Relaxed surfaces of CoRuP2 (P63/mmc)

Miller indices refer to the conventional cell with roughly a = 3.3 Å, c = 10.9 Å. A slab's termination, or an adsorbate's site, needn't be the most stable one. Unless it was free, the lattice is the bulk crystal's, which may come from another functional.

A (10-14) slab (12 Co, 24 P and 12 Ru atoms), relaxed in r2SCAN with the first 16 atoms held:
48
Lattice="3.3809 0 0 0 15.6285 0 0 0 24.9438" pbc="T T F"
P 1.69 11.284 11.087
P 0 15.354 11.272
Co 1.69 1.232 11.503
Ru 0 5.139 11.503
Co 1.69 9.046 11.503
Ru 0 12.953 11.503
P 0 2.738 11.734
P 1.69 6.808 11.918
P 0 9.089 13.026
P 1.69 13.159 13.21
Ru 1.69 2.944 13.441
Co 0 6.852 13.441
Ru 1.69 10.759 13.441
Co 0 14.666 13.441
P 1.69 0.544 13.672
P 0 4.614 13.856
P 1.69 15.346 7.222
P 0 3.735 7.256
P 0 6.886 7.725
P 1.69 10.86 7.702
Co 1.69 5.235 7.781
Ru 0 1.406 7.88
Ru 0 9.269 7.862
Co 1.69 13.076 7.931
P 0 13.473 9.158
P 1.69 1.899 9.376
Co 0 3.469 9.503
Ru 1.69 7.265 9.526
Co 0 11.316 9.515
Ru 1.69 15.138 9.608
P 1.69 4.923 9.847
P 0 9.025 10.039
P 1.69 6.872 14.905
P 0 10.974 15.097
Ru 0 0.76 15.336
Co 1.69 4.582 15.429
Ru 0 8.633 15.418
Co 1.69 12.429 15.44
P 0 13.998 15.568
P 1.69 2.424 15.786
Co 0 2.821 17.013
Ru 1.69 6.628 17.082
Ru 1.69 14.491 17.064
P 0 5.037 17.242
P 1.69 9.011 17.219
Co 0 10.663 17.163
P 0 0.552 17.722
P 1.69 12.163 17.688
